Relaxed surfaces of PbOCsF (P4/nmm)

Miller indices refer to the conventional cell with roughly a = 4.0 Å, c = 12.6 Å. A slab's termination, or an adsorbate's site, needn't be the most stable one. Unless it was free, the lattice is the bulk crystal's, which may come from another functional.

A (001) slab (2 Cs, 2 F, 2 O and 2 Pb atoms), relaxed in r2SCAN+rVV10 with the first 3 atoms held:
8
Lattice="4.0298 0 0 0 4.0298 0 0 0 25.9966" pbc="T T F"
F 0 2.015 11.109
Cs 2.015 0 11.304
Pb 2.015 0 15.464
Cs 0 2.015 8.179
F 2.015 0 8.399
O 0 0 16.636
O 2.015 2.015 16.636
Pb 0 2.015 17.808

A (001) slab (2 Cs, 2 F, 2 O and 2 Pb atoms), relaxed in r2SCAN+rVV10:
8
Lattice="4.0298 0 0 0 4.0298 0 0 0 27.433" pbc="T T F"
Cs 2.015 0 8.46
F 0 2.015 8.569
Pb 2.015 0 12.547
O 0 0 13.717
O 2.015 2.015 13.717
Pb 0 2.015 14.886
F 2.015 0 18.864
Cs 0 2.015 18.973

A (001) slab (4 Cs, 4 F, 4 O and 4 Pb atoms), relaxed in r2SCAN+rVV10 with the first 8 atoms held:
16
Lattice="4.0298 0 0 0 4.0298 0 0 0 39.7736" pbc="T T F"
Pb 2.015 0 15.464
O 0 0 16.636
O 2.015 2.015 16.636
Pb 0 2.015 17.807
Cs 0 2.015 21.967
F 2.015 0 22.162
F 0 2.015 24.886
Cs 2.015 0 25.081
Cs 0 2.015 8.152
F 2.015 0 8.4
F 0 2.015 11.062
Cs 2.015 0 11.3
Pb 2.015 0 29.249
O 0 0 30.42
O 2.015 2.015 30.42
Pb 0 2.015 31.592
